Relaxed structures from a DFT study of SiMe3(OMe) adsorbed on Mo(110), with half a layer of O in threefold hollows (2×1)

They can include metastable forms and reference structures, such as a clean host or a free molecule. Learned potentials proposed many of the starting structures, and made any amorphous part.

A slab (C4H12Mo64O9Si), relaxed in r2SCAN+rVV10 with the first 32 atoms held:
90
Lattice="10.8912 0 0 -3.6304 10.2683 0 0 0 29" pbc="T T F"
Mo 0.908 1.284 5
Mo 3.63 1.284 5
Mo 6.353 1.284 5
Mo 9.076 1.284 5
Mo 0 3.851 5
Mo 2.723 3.851 5
Mo 5.446 3.851 5
Mo 8.168 3.851 5
Mo -0.908 6.418 5
Mo 1.815 6.418 5
Mo 4.538 6.418 5
Mo 7.261 6.418 5
Mo -1.815 8.985 5
Mo 0.908 8.985 5
Mo 3.63 8.985 5
Mo 6.353 8.985 5
Mo 0 0 7.223
Mo 2.723 0 7.223
Mo 5.446 0 7.223
Mo 8.168 0 7.223
Mo -0.908 2.567 7.223
Mo 1.815 2.567 7.223
Mo 4.538 2.567 7.223
Mo 7.261 2.567 7.223
Mo -1.815 5.134 7.223
Mo 0.908 5.134 7.223
Mo 3.63 5.134 7.223
Mo 6.353 5.134 7.223
Mo -2.723 7.701 7.223
Mo 0 7.701 7.223
Mo 2.723 7.701 7.223
Mo 5.446 7.701 7.223
Mo 3.61 1.299 9.42
Mo 9.057 1.304 9.423
Mo 2.706 3.865 9.426
Mo 8.147 3.869 9.425
Mo 1.8 6.438 9.443
Mo 7.24 6.435 9.43
Mo 0.904 8.988 9.447
Mo 6.335 8.999 9.426
Mo 0.901 1.291 9.48
Mo 6.346 1.296 9.473
Mo -0.005 3.858 9.476
Mo 5.437 3.861 9.484
Mo -0.911 6.424 9.486
Mo 4.519 6.438 9.496
Mo -1.814 8.989 9.483
Mo 3.625 8.992 9.501
Mo 5.331 0.101 11.598
Mo 10.782 0.075 11.625
Mo 4.428 2.643 11.631
Mo 9.866 2.645 11.62
Mo 3.508 5.222 11.624
Mo 8.951 5.207 11.627
Mo 8.048 7.787 11.63
Mo 1.834 2.528 11.687
Mo 7.276 2.546 11.689
Mo 0.903 5.091 11.672
Mo 6.362 5.105 11.698
Mo 0.009 7.66 11.704
Mo 5.463 7.678 11.696
Mo -0.902 10.235 11.678
Mo 4.556 10.236 11.685
Mo 2.606 7.734 11.757
O 1.306 0.907 12.81
O 6.778 0.928 12.799
O 0.394 3.458 12.804
O 5.826 3.478 12.818
O -0.519 6.016 12.817
O 4.948 6.052 12.824
O -1.407 8.611 12.818
O 4.09 8.647 12.854
H 0.926 9.779 13.8
O 1.662 7.852 14.037
H 1.7 4.511 14.351
H 3.386 5.111 14.453
C 1.542 9.209 14.515
H 2.523 9.669 14.607
C 2.406 5.1 14.935
H -0.586 6.277 15.405
Si 1.805 6.788 15.393
H 1.004 9.238 15.465
H 2.534 4.57 15.888
H 3.997 7.753 15.948
C 0.11 6.679 16.146
C 3.085 7.548 16.515
H -0.281 7.637 16.492
H 0.125 6 17.002
H 2.768 8.473 16.997
H 3.341 6.835 17.303

A slab (C4H12Mo64O9Si), relaxed in r2SCAN+rVV10 with the first 32 atoms held:
90
Lattice="10.8912 0 0 -3.6304 10.2683 0 0 0 29" pbc="T T F"
Mo 0.908 1.284 5
Mo 3.63 1.284 5
Mo 6.353 1.284 5
Mo 9.076 1.284 5
Mo 0 3.851 5
Mo 2.723 3.851 5
Mo 5.446 3.851 5
Mo 8.168 3.851 5
Mo -0.908 6.418 5
Mo 1.815 6.418 5
Mo 4.538 6.418 5
Mo 7.261 6.418 5
Mo -1.815 8.985 5
Mo 0.908 8.985 5
Mo 3.63 8.985 5
Mo 6.353 8.985 5
Mo 0 0 7.223
Mo 2.723 0 7.223
Mo 5.446 0 7.223
Mo 8.168 0 7.223
Mo -0.908 2.567 7.223
Mo 1.815 2.567 7.223
Mo 4.538 2.567 7.223
Mo 7.261 2.567 7.223
Mo -1.815 5.134 7.223
Mo 0.908 5.134 7.223
Mo 3.63 5.134 7.223
Mo 6.353 5.134 7.223
Mo -2.723 7.701 7.223
Mo 0 7.701 7.223
Mo 2.723 7.701 7.223
Mo 5.446 7.701 7.223
Mo 3.615 1.304 9.443
Mo 9.056 1.3 9.43
Mo 2.719 3.853 9.447
Mo 8.15 3.865 9.426
Mo 1.795 6.433 9.42
Mo 7.242 6.438 9.423
Mo 0.891 8.999 9.426
Mo 6.332 9.003 9.425
Mo 0.904 1.29 9.487
Mo 6.334 1.304 9.496
Mo 0.001 3.854 9.483
Mo 5.44 3.858 9.501
Mo -0.914 6.425 9.48
Mo 4.531 6.43 9.473
Mo -1.82 8.992 9.476
Mo 3.622 8.995 9.484
Mo 5.324 0.088 11.624
Mo 10.767 0.072 11.627
Mo 9.863 2.653 11.63
Mo 3.516 5.234 11.598
Mo 8.967 5.209 11.625
Mo 2.613 7.777 11.631
Mo 8.051 7.779 11.62
Mo 1.824 2.526 11.704
Mo 7.278 2.544 11.696
Mo 0.914 5.1 11.678
Mo 6.372 5.103 11.684
Mo 0.019 7.662 11.687
Mo 5.461 7.681 11.689
Mo -0.912 10.226 11.672
Mo 4.547 10.239 11.698
Mo 4.422 2.599 11.758
O 1.296 0.882 12.818
O 6.764 0.918 12.824
O 0.408 3.477 12.818
O -0.509 6.041 12.81
O 4.962 6.062 12.799
O -1.421 8.593 12.804
O 4.011 8.612 12.818
O 5.906 3.513 12.854
H 2.743 4.637 13.806
O 3.485 2.712 14.037
H -0.111 9.641 14.351
H 1.579 10.232 14.444
C 3.364 4.069 14.517
H 4.345 4.532 14.604
C 0.602 10.226 14.931
H 1.251 1.146 15.428
Si 3.643 1.649 15.393
H 2.832 4.095 15.471
H 5.843 2.608 15.919
H 0.733 9.696 15.883
C 1.956 1.542 16.164
C 4.938 2.407 16.498
H 1.571 2.498 16.52
H 1.978 0.857 17.015
H 4.63 3.334 16.981
H 5.202 1.695 17.284

A slab (C4H12Mo64O9Si), relaxed in r2SCAN+rVV10 with the first 32 atoms held:
90
Lattice="10.8912 0 0 -3.6304 10.2683 0 0 0 29" pbc="T T F"
Mo 0.908 1.284 5
Mo 3.63 1.284 5
Mo 6.353 1.284 5
Mo 9.076 1.284 5
Mo 0 3.851 5
Mo 2.723 3.851 5
Mo 5.446 3.851 5
Mo 8.168 3.851 5
Mo -0.908 6.418 5
Mo 1.815 6.418 5
Mo 4.538 6.418 5
Mo 7.261 6.418 5
Mo -1.815 8.985 5
Mo 0.908 8.985 5
Mo 3.63 8.985 5
Mo 6.353 8.985 5
Mo 0 0 7.223
Mo 2.723 0 7.223
Mo 5.446 0 7.223
Mo 8.168 0 7.223
Mo -0.908 2.567 7.223
Mo 1.815 2.567 7.223
Mo 4.538 2.567 7.223
Mo 7.261 2.567 7.223
Mo -1.815 5.134 7.223
Mo 0.908 5.134 7.223
Mo 3.63 5.134 7.223
Mo 6.353 5.134 7.223
Mo -2.723 7.701 7.223
Mo 0 7.701 7.223
Mo 2.723 7.701 7.223
Mo 5.446 7.701 7.223
Mo 3.613 1.298 9.427
Mo 9.067 1.29 9.443
Mo 2.706 3.872 9.425
Mo 8.149 3.866 9.423
Mo 1.794 6.434 9.429
Mo 7.243 6.429 9.424
Mo 0.887 8.999 9.429
Mo 6.337 9.009 9.44
Mo 0.903 1.292 9.494
Mo 6.354 1.289 9.484
Mo -0.006 3.861 9.478
Mo 5.44 3.857 9.482
Mo -0.916 6.427 9.485
Mo 4.536 6.426 9.48
Mo -1.831 9.003 9.491
Mo 3.627 8.993 9.487
Mo 5.323 0.076 11.628
Mo 4.433 2.647 11.626
Mo 9.877 2.658 11.607
Mo 3.519 5.212 11.628
Mo 8.968 5.215 11.63
Mo 2.6 7.773 11.63
Mo 8.059 7.781 11.613
Mo 10.77 0.065 11.724
Mo 1.841 2.539 11.683
Mo 7.276 2.535 11.687
Mo 0.924 5.107 11.695
Mo 6.373 5.099 11.692
Mo 0.012 7.668 11.702
Mo 5.443 7.66 11.67
Mo -0.889 10.236 11.694
Mo 4.549 10.232 11.711
O 1.363 0.944 12.829
O 6.743 0.905 12.813
O 0.421 3.477 12.809
O 5.849 3.477 12.814
O -0.518 6.04 12.822
O 4.941 6.037 12.81
O -1.422 8.612 12.82
O 4.018 8.594 12.812
H 6.771 8.104 13.852
H 9.243 3.047 14.16
O 6.341 10.097 14.198
H 7.833 2.096 14.697
C 6.596 8.775 14.704
C 8.841 2.421 14.963
H 1.134 2.249 15.058
H 5.735 8.399 15.256
H 7.5 8.757 15.319
Si 9.936 1.004 15.446
C 0.774 1.562 15.824
H 8.758 3.078 15.836
H 1.472 0.724 15.874
H 4.553 10.037 16.707
H 0.795 2.077 16.789
C 9.16 0.201 16.942
H 6.148 9.692 17.393
H 9.001 0.972 17.701

A slab (C4H12Mo64O9Si), relaxed in r2SCAN+rVV10 with the first 32 atoms held:
90
Lattice="10.8912 0 0 -3.6304 10.2683 0 0 0 29" pbc="T T F"
Mo 0.908 1.284 5
Mo 3.63 1.284 5
Mo 6.353 1.284 5
Mo 9.076 1.284 5
Mo 0 3.851 5
Mo 2.723 3.851 5
Mo 5.446 3.851 5
Mo 8.168 3.851 5
Mo -0.908 6.418 5
Mo 1.815 6.418 5
Mo 4.538 6.418 5
Mo 7.261 6.418 5
Mo -1.815 8.985 5
Mo 0.908 8.985 5
Mo 3.63 8.985 5
Mo 6.353 8.985 5
Mo 0 0 7.223
Mo 2.723 0 7.223
Mo 5.446 0 7.223
Mo 8.168 0 7.223
Mo -0.908 2.567 7.223
Mo 1.815 2.567 7.223
Mo 4.538 2.567 7.223
Mo 7.261 2.567 7.223
Mo -1.815 5.134 7.223
Mo 0.908 5.134 7.223
Mo 3.63 5.134 7.223
Mo 6.353 5.134 7.223
Mo -2.723 7.701 7.223
Mo 0 7.701 7.223
Mo 2.723 7.701 7.223
Mo 5.446 7.701 7.223
Mo 3.622 1.289 9.445
Mo 9.058 1.298 9.427
Mo 2.703 3.867 9.422
Mo 8.151 3.87 9.426
Mo 1.797 6.431 9.424
Mo 7.24 6.433 9.427
Mo 0.89 9.009 9.441
Mo 6.333 8.999 9.429
Mo 0.91 1.288 9.484
Mo 6.349 1.291 9.498
Mo -0.006 3.857 9.482
Mo 5.44 3.861 9.477
Mo -0.91 6.425 9.479
Mo 4.531 6.426 9.484
Mo -1.819 8.993 9.487
Mo 3.614 9.004 9.491
Mo 10.768 0.078 11.627
Mo 9.878 2.644 11.627
Mo 4.432 2.663 11.601
Mo 3.522 5.217 11.627
Mo 8.965 5.212 11.627
Mo 2.608 7.785 11.61
Mo 8.047 7.77 11.628
Mo 5.324 0.063 11.735
Mo 1.829 2.535 11.682
Mo 7.287 2.534 11.689
Mo 0.928 5.099 11.691
Mo 6.371 5.106 11.694
Mo 0 7.66 11.671
Mo 5.458 7.667 11.698
Mo -0.895 10.232 11.715
Mo 4.556 10.238 11.695
O 1.298 0.905 12.813
O 6.808 0.939 12.846
O 0.404 3.477 12.813
O 5.871 3.477 12.81
O -0.503 6.039 12.811
O 4.927 6.038 12.82
O -1.432 8.591 12.812
O 4.034 8.609 12.819
O 0.8 10.187 14.148
H 3.91 3.192 14.151
H 0.543 8.128 14.287
H 2.25 8.701 14.345
H 2.346 2.391 14.509
C 1.223 8.899 14.656
C 3.357 2.586 14.871
H 6.488 1.985 15.313
Si 4.229 1.046 15.424
H 1.183 8.877 15.747
H 3.26 3.212 15.767
C 5.919 1.451 16.077
H -1.351 10.016 16.196
H 6.484 0.557 16.351
C 3.117 0.244 16.693
H 5.849 2.087 16.963
H 2.7 1.021 17.338
H -0.021 9.785 17.34

A slab (C4H12Mo64O9Si), relaxed in r2SCAN+rVV10 with the first 32 atoms held:
90
Lattice="10.8912 0 0 -3.6304 10.2683 0 0 0 29" pbc="T T F"
Mo 0.908 1.284 5
Mo 3.63 1.284 5
Mo 6.353 1.284 5
Mo 9.076 1.284 5
Mo 0 3.851 5
Mo 2.723 3.851 5
Mo 5.446 3.851 5
Mo 8.168 3.851 5
Mo -0.908 6.418 5
Mo 1.815 6.418 5
Mo 4.538 6.418 5
Mo 7.261 6.418 5
Mo -1.815 8.985 5
Mo 0.908 8.985 5
Mo 3.63 8.985 5
Mo 6.353 8.985 5
Mo 0 0 7.223
Mo 2.723 0 7.223
Mo 5.446 0 7.223
Mo 8.168 0 7.223
Mo -0.908 2.567 7.223
Mo 1.815 2.567 7.223
Mo 4.538 2.567 7.223
Mo 7.261 2.567 7.223
Mo -1.815 5.134 7.223
Mo 0.908 5.134 7.223
Mo 3.63 5.134 7.223
Mo 6.353 5.134 7.223
Mo -2.723 7.701 7.223
Mo 0 7.701 7.223
Mo 2.723 7.701 7.223
Mo 5.446 7.701 7.223
Mo 3.611 1.287 9.425
Mo 9.05 1.303 9.423
Mo 8.14 3.867 9.427
Mo 7.243 6.435 9.421
Mo 0.893 8.998 9.428
Mo 6.34 9.013 9.415
Mo 0.906 1.292 9.475
Mo 6.339 1.289 9.483
Mo -0.009 3.858 9.477
Mo 2.719 3.876 9.455
Mo 5.419 3.882 9.495
Mo -0.909 6.422 9.474
Mo 1.828 6.415 9.45
Mo 4.546 6.431 9.502
Mo -1.821 8.989 9.483
Mo 3.621 8.994 9.475
Mo 5.335 0.072 11.637
Mo 10.776 0.092 11.615
Mo 4.428 2.618 11.607
Mo 9.851 2.635 11.623
Mo 8.922 5.227 11.619
Mo 5.467 7.698 11.642
Mo 2.624 7.756 11.61
Mo 8.071 7.788 11.618
Mo 1.805 2.509 11.67
Mo 7.258 2.542 11.691
Mo 0.898 5.093 11.674
Mo 6.367 5.118 11.702
Mo 0.022 7.662 11.682
Mo -0.88 10.229 11.695
Mo 4.549 10.245 11.683
Mo 3.435 5.115 11.924
O 1.302 0.894 12.808
O 6.748 0.911 12.812
O 0.369 3.457 12.794
O 5.833 3.469 12.81
O -0.508 6.021 12.797
O -1.405 8.607 12.81
O 4.057 8.619 12.791
O 5.27 6.215 13.118
O 3.137 4.796 13.786
H 2.549 2.963 14.543
H 7.855 7.212 14.581
H 6.732 8.585 14.568
C 2.489 4.035 14.774
H 1.433 4.306 14.845
Si 5.486 6.431 14.803
C 6.925 7.601 15.006
H 6.926 4.466 15.181
H 3.054 6.724 15.293
H 3.918 8.263 15.295
H 5.241 4.006 15.355
C 5.956 4.8 15.559
C 3.986 7.212 15.577
H 2.979 4.218 15.735
H 7.11 7.758 16.075
H 6.047 4.923 16.642
H 4.082 7.158 16.666

A slab (C4H12Mo64O9Si), relaxed in r2SCAN+rVV10 with the first 32 atoms held:
90
Lattice="10.8912 0 0 -3.6304 10.2683 0 0 0 29" pbc="T T F"
Mo 0.908 1.284 5
Mo 3.63 1.284 5
Mo 6.353 1.284 5
Mo 9.076 1.284 5
Mo 0 3.851 5
Mo 2.723 3.851 5
Mo 5.446 3.851 5
Mo 8.168 3.851 5
Mo -0.908 6.418 5
Mo 1.815 6.418 5
Mo 4.538 6.418 5
Mo 7.261 6.418 5
Mo -1.815 8.985 5
Mo 0.908 8.985 5
Mo 3.63 8.985 5
Mo 6.353 8.985 5
Mo 0 0 7.223
Mo 2.723 0 7.223
Mo 5.446 0 7.223
Mo 8.168 0 7.223
Mo -0.908 2.567 7.223
Mo 1.815 2.567 7.223
Mo 4.538 2.567 7.223
Mo 7.261 2.567 7.223
Mo -1.815 5.134 7.223
Mo 0.908 5.134 7.223
Mo 3.63 5.134 7.223
Mo 6.353 5.134 7.223
Mo -2.723 7.701 7.223
Mo 0 7.701 7.223
Mo 2.723 7.701 7.223
Mo 5.446 7.701 7.223
Mo 3.61 1.301 9.433
Mo 9.056 1.299 9.419
Mo 2.708 3.868 9.426
Mo 8.155 3.874 9.442
Mo 1.797 6.433 9.408
Mo 7.231 6.431 9.444
Mo 0.894 8.998 9.428
Mo 0.905 1.302 9.475
Mo 6.344 1.296 9.478
Mo -0.003 3.857 9.481
Mo 5.441 3.862 9.487
Mo -0.911 6.427 9.479
Mo 4.529 6.414 9.467
Mo -1.83 8.996 9.506
Mo 3.63 8.987 9.476
Mo 6.348 9.001 9.454
Mo 5.312 0.086 11.636
Mo 9.886 2.59 11.634
Mo 4.421 2.651 11.622
Mo 3.509 5.265 11.583
Mo 8.961 5.274 11.643
Mo 2.648 7.797 11.616
Mo 8.117 0.008 11.659
Mo 10.716 0.112 11.662
Mo 1.826 2.509 11.688
Mo 7.272 2.56 11.691
Mo 0.95 5.088 11.685
Mo 6.352 5.12 11.71
Mo 0.039 7.671 11.676
Mo 5.437 7.69 11.747
Mo 8.114 7.707 11.676
Mo -0.898 10.221 11.691
O 1.341 0.906 12.836
O 6.729 0.945 12.812
O 0.381 3.464 12.802
O 5.839 3.473 12.817
O -0.455 6.025 12.814
O -1.334 8.584 12.838
O 4.031 8.669 12.836
O 4.963 5.963 13.103
O 6.896 8.703 13.078
C 7.084 8.894 14.492
H -2.846 9.382 14.649
H 4.026 3.297 14.699
H 2.652 4.419 14.656
Si 4.809 5.666 14.778
H 7.306 5.802 14.911
H 6.274 9.524 14.859
H 7.066 7.927 14.993
C 3.645 4.246 15.081
H 3.036 7.325 15.163
H 6.71 4.198 15.302
C 6.509 5.263 15.431
H 4.594 8.097 15.389
C 4.045 7.173 15.554
H 3.516 4.141 16.165
H 6.586 5.498 16.497
H 3.959 7.008 16.632

A slab (C4H12Mo64O9Si), relaxed in r2SCAN+rVV10 with the first 32 atoms held:
90
Lattice="10.8912 0 0 -3.6304 10.2683 0 0 0 29" pbc="T T F"
Mo 0.908 1.284 5
Mo 3.63 1.284 5
Mo 6.353 1.284 5
Mo 9.076 1.284 5
Mo 0 3.851 5
Mo 2.723 3.851 5
Mo 5.446 3.851 5
Mo 8.168 3.851 5
Mo -0.908 6.418 5
Mo 1.815 6.418 5
Mo 4.538 6.418 5
Mo 7.261 6.418 5
Mo -1.815 8.985 5
Mo 0.908 8.985 5
Mo 3.63 8.985 5
Mo 6.353 8.985 5
Mo 0 0 7.223
Mo 2.723 0 7.223
Mo 5.446 0 7.223
Mo 8.168 0 7.223
Mo -0.908 2.567 7.223
Mo 1.815 2.567 7.223
Mo 4.538 2.567 7.223
Mo 7.261 2.567 7.223
Mo -1.815 5.134 7.223
Mo 0.908 5.134 7.223
Mo 3.63 5.134 7.223
Mo 6.353 5.134 7.223
Mo -2.723 7.701 7.223
Mo 0 7.701 7.223
Mo 2.723 7.701 7.223
Mo 5.446 7.701 7.223
Mo 3.61 1.3 9.404
Mo 2.705 3.875 9.435
Mo 8.156 3.868 9.423
Mo 1.795 6.432 9.425
Mo 7.251 6.436 9.437
Mo 0.898 8.991 9.418
Mo 6.323 9.002 9.441
Mo 0.892 1.297 9.496
Mo 6.356 1.29 9.477
Mo 9.059 1.3 9.464
Mo -0.008 3.865 9.489
Mo 5.438 3.861 9.473
Mo -0.905 6.423 9.484
Mo 4.53 6.427 9.484
Mo -1.82 8.99 9.475
Mo 3.619 8.988 9.475
Mo 5.332 0.129 11.571
Mo 4.414 2.64 11.614
Mo 3.509 5.246 11.635
Mo 8.98 5.154 11.642
Mo 2.632 7.798 11.623
Mo 8.065 7.827 11.632
Mo 10.826 0.023 11.652
Mo 1.819 2.529 11.673
Mo 7.203 2.568 11.661
Mo 9.81 2.669 11.702
Mo 0.925 5.085 11.698
Mo 6.374 5.124 11.688
Mo 0.031 7.644 11.695
Mo 5.449 7.696 11.692
Mo -0.86 10.23 11.658
Mo 8.153 0.007 11.757
O 1.41 0.879 12.807
O 0.448 3.471 12.85
O 5.814 3.512 12.808
O -0.536 6.028 12.813
O 4.952 6.059 12.806
O -1.372 8.601 12.812
O 4.051 8.594 12.857
O 6.727 0.916 13.079
O 9.664 0.935 13.136
C 10.076 0.813 14.515
H 4.114 2.163 14.48
H 3.942 0.401 14.599
Si 6.351 1.066 14.74
H -0.007 1.519 14.697
H 6.797 10.064 14.696
H 8.069 2.889 14.783
C 4.511 1.263 14.957
H 9.224 1.033 15.154
H 2.591 8.932 15.236
C 7.215 2.588 15.395
H 6.519 3.429 15.393
H 4.252 9.461 15.414
C 3.218 9.755 15.586
H 4.314 1.357 16.032
H 7.57 2.436 16.417
H 3.061 9.863 16.663

A slab (C4H12Mo64O9Si), relaxed in rev-vdW-DF2 with the first 32 atoms held:
90
Lattice="10.9054 0 0 -3.6351 10.2817 0 0 0 29.0377" pbc="T T F"
Mo 0.909 1.286 5.007
Mo 3.635 1.286 5.007
Mo 6.361 1.286 5.007
Mo 9.088 1.286 5.007
Mo 0 3.856 5.007
Mo 2.727 3.856 5.007
Mo 5.453 3.856 5.007
Mo 8.179 3.856 5.007
Mo -0.909 6.426 5.007
Mo 1.817 6.426 5.007
Mo 4.544 6.426 5.007
Mo 7.27 6.426 5.007
Mo -1.817 8.997 5.007
Mo 0.909 8.997 5.007
Mo 3.635 8.997 5.007
Mo 6.361 8.997 5.007
Mo 0 0 7.232
Mo 2.727 0 7.232
Mo 5.453 0 7.232
Mo 8.179 0 7.232
Mo -0.909 2.57 7.232
Mo 1.817 2.57 7.232
Mo 4.544 2.57 7.232
Mo 7.27 2.57 7.232
Mo -1.817 5.141 7.232
Mo 0.909 5.141 7.232
Mo 3.635 5.141 7.232
Mo 6.361 5.141 7.232
Mo -2.727 7.711 7.232
Mo 0 7.711 7.232
Mo 2.727 7.711 7.232
Mo 5.453 7.711 7.232
Mo 9.065 1.302 9.44
Mo 8.159 3.872 9.437
Mo 1.796 6.442 9.432
Mo 7.249 6.447 9.434
Mo 0.89 9.011 9.437
Mo 6.339 9.015 9.435
Mo 0.903 1.292 9.498
Mo 3.619 1.308 9.454
Mo 6.342 1.306 9.506
Mo -0.001 3.86 9.494
Mo 2.722 3.859 9.458
Mo 5.444 3.862 9.514
Mo -0.916 6.434 9.492
Mo 4.536 6.439 9.486
Mo -1.824 9.004 9.488
Mo 3.625 9.006 9.496
Mo 5.328 0.094 11.638
Mo 10.776 0.078 11.641
Mo 9.871 2.662 11.646
Mo 3.52 5.241 11.616
Mo 8.977 5.225 11.64
Mo 2.612 7.795 11.646
Mo 8.059 7.797 11.637
Mo 1.814 2.534 11.709
Mo 7.279 2.554 11.703
Mo 0.91 5.113 11.69
Mo 6.373 5.119 11.694
Mo 0.011 7.68 11.698
Mo 5.459 7.697 11.699
Mo -0.921 10.246 11.683
Mo 4.544 10.259 11.706
Mo 4.419 2.61 11.782
O 1.297 0.89 12.838
O 6.777 0.924 12.846
O 0.408 3.485 12.841
O -0.505 6.053 12.834
O 4.968 6.073 12.824
O -1.418 8.611 12.832
O 4.021 8.627 12.841
O 5.921 3.527 12.873
H 2.766 4.612 13.852
O 3.538 2.692 14.114
H 0.005 9.626 14.381
H 1.684 10.267 14.54
C 3.381 4.053 14.587
H 4.358 4.54 14.696
C 0.688 10.217 15.004
H 1.277 1.026 15.422
Si 3.667 1.611 15.474
H 2.821 4.077 15.534
H 0.805 9.664 15.954
H 5.84 2.608 16.123
C 1.945 1.458 16.182
H 1.517 2.419 16.504
C 4.9 2.387 16.653
H 1.956 0.788 17.055
H 4.547 3.313 17.128
H 5.132 1.669 17.455

A slab (C4H12Mo64O9Si), relaxed in vdW-DF2 with the first 32 atoms held:
90
Lattice="11.1831 0 0 -3.7277 10.5435 0 0 0 29.7772" pbc="T T F"
Mo 0.932 1.318 5.134
Mo 3.727 1.318 5.134
Mo 6.523 1.318 5.134
Mo 9.319 1.318 5.134
Mo 0 3.954 5.134
Mo 2.796 3.954 5.134
Mo 5.592 3.954 5.134
Mo 8.387 3.954 5.134
Mo -0.932 6.59 5.134
Mo 1.864 6.59 5.134
Mo 4.66 6.59 5.134
Mo 7.456 6.59 5.134
Mo -1.864 9.226 5.134
Mo 0.932 9.226 5.134
Mo 3.727 9.226 5.134
Mo 6.523 9.226 5.134
Mo 0 0 7.417
Mo 2.796 0 7.417
Mo 5.592 0 7.417
Mo 8.387 0 7.417
Mo -0.932 2.636 7.417
Mo 1.864 2.636 7.417
Mo 4.66 2.636 7.417
Mo 7.456 2.636 7.417
Mo -1.864 5.272 7.417
Mo 0.932 5.272 7.417
Mo 3.727 5.272 7.417
Mo 6.523 5.272 7.417
Mo -2.796 7.907 7.417
Mo 0 7.907 7.417
Mo 2.796 7.907 7.417
Mo 5.592 7.907 7.417
Mo 0.93 1.327 9.742
Mo 3.708 1.339 9.688
Mo 6.514 1.331 9.745
Mo 9.297 1.335 9.684
Mo 0 3.959 9.74
Mo 2.782 3.965 9.69
Mo 8.367 3.97 9.682
Mo -0.936 6.598 9.738
Mo 1.841 6.607 9.675
Mo 4.656 6.601 9.734
Mo 7.434 6.609 9.679
Mo -1.866 9.233 9.735
Mo 0.912 9.241 9.679
Mo 3.723 9.235 9.74
Mo 6.501 9.244 9.68
Mo 5.586 3.959 9.753
Mo 5.456 0.09 11.935
Mo 11.042 0.079 11.943
Mo 10.114 2.723 11.948
Mo 3.594 5.372 11.922
Mo 9.19 5.357 11.942
Mo 2.666 7.991 11.945
Mo 8.253 7.994 11.941
Mo 1.892 2.591 12.02
Mo 7.49 2.601 12.014
Mo 4.524 2.701 12.004
Mo 0.957 5.232 12.001
Mo 6.557 5.236 12.007
Mo 0.031 7.865 12.006
Mo 5.621 7.875 12.01
Mo -0.914 10.501 11.992
Mo 4.685 10.505 12.015
O 1.333 0.91 13.133
O 6.935 0.931 13.139
O 0.414 3.563 13.137
O 6.028 3.586 13.146
O -0.52 6.198 13.133
O 5.08 6.205 13.127
O -1.453 8.828 13.129
O 4.126 8.832 13.139
H 2.868 4.729 14.51
O 3.547 2.805 14.92
H -0.036 10.079 14.859
H 5.294 0.253 15.171
C 3.424 4.21 15.295
H 4.413 4.661 15.39
C 4.301 0.067 15.592
H 1.137 0.992 15.789
Si 3.493 1.654 16.189
H 2.863 4.33 16.225
H 0.699 9.935 16.446
C 1.688 1.377 16.651
H 1.204 2.304 16.972
H 5.51 2.569 17.349
H 1.597 0.655 17.469
C 4.488 2.323 17.652
H 4.045 3.216 18.1
H 4.55 1.562 18.435

A slab (C4H12Mo64O9Si), relaxed in rev-vdW-DF2 with the first 32 atoms held:
90
Lattice="10.9054 0 0 -3.6351 10.2817 0 0 0 29.0377" pbc="T T F"
Mo 0.909 1.286 5.007
Mo 3.635 1.286 5.007
Mo 6.361 1.286 5.007
Mo 9.088 1.286 5.007
Mo 0 3.856 5.007
Mo 2.727 3.856 5.007
Mo 5.453 3.856 5.007
Mo 8.179 3.856 5.007
Mo -0.909 6.426 5.007
Mo 1.817 6.426 5.007
Mo 4.544 6.426 5.007
Mo 7.27 6.426 5.007
Mo -1.817 8.997 5.007
Mo 0.909 8.997 5.007
Mo 3.635 8.997 5.007
Mo 6.361 8.997 5.007
Mo 0 0 7.232
Mo 2.727 0 7.232
Mo 5.453 0 7.232
Mo 8.179 0 7.232
Mo -0.909 2.57 7.232
Mo 1.817 2.57 7.232
Mo 4.544 2.57 7.232
Mo 7.27 2.57 7.232
Mo -1.817 5.141 7.232
Mo 0.909 5.141 7.232
Mo 3.635 5.141 7.232
Mo 6.361 5.141 7.232
Mo -2.727 7.711 7.232
Mo 0 7.711 7.232
Mo 2.727 7.711 7.232
Mo 5.453 7.711 7.232
Mo 3.613 1.303 9.443
Mo 9.067 1.302 9.43
Mo 2.71 3.874 9.436
Mo 1.798 6.441 9.418
Mo 0.893 9.011 9.438
Mo 0.905 1.304 9.485
Mo 6.352 1.296 9.491
Mo -0.005 3.863 9.494
Mo 5.447 3.868 9.499
Mo 8.163 3.882 9.453
Mo -0.915 6.436 9.492
Mo 4.537 6.424 9.478
Mo 7.238 6.441 9.456
Mo -1.833 9.008 9.517
Mo 3.635 8.997 9.487
Mo 6.356 9.012 9.466
Mo 9.893 2.605 11.649
Mo 4.422 2.66 11.634
Mo 3.514 5.276 11.603
Mo 2.645 7.812 11.628
Mo 8.121 0.011 11.67
Mo 5.316 0.093 11.651
Mo 10.731 0.118 11.678
Mo 1.818 2.518 11.696
Mo 7.272 2.569 11.701
Mo 0.946 5.1 11.696
Mo 6.355 5.132 11.725
Mo 8.972 5.281 11.66
Mo 0.034 7.685 11.686
Mo 8.124 7.728 11.69
Mo -0.907 10.241 11.7
Mo 5.437 7.703 11.765
O 6.743 0.948 12.836
O 0.388 3.471 12.827
O 5.849 3.479 12.84
O -0.452 6.035 12.839
O 1.347 0.913 12.861
O -1.329 8.6 12.861
O 4.033 8.68 12.86
O 4.966 5.971 13.127
O 6.903 8.723 13.099
C 7.099 8.923 14.518
H 4.061 3.273 14.745
H 2.66 4.383 14.691
H -2.85 9.44 14.666
Si 4.815 5.662 14.821
H 6.268 9.54 14.891
H 7.322 5.849 14.97
H 7.111 7.951 15.025
C 3.66 4.223 15.125
H 3.009 7.302 15.241
H 6.755 4.206 15.3
H 4.575 8.109 15.4
C 6.53 5.269 15.469
C 4.041 7.173 15.603
H 3.529 4.122 16.216
H 6.594 5.469 16.55
H 3.998 7.024 16.694
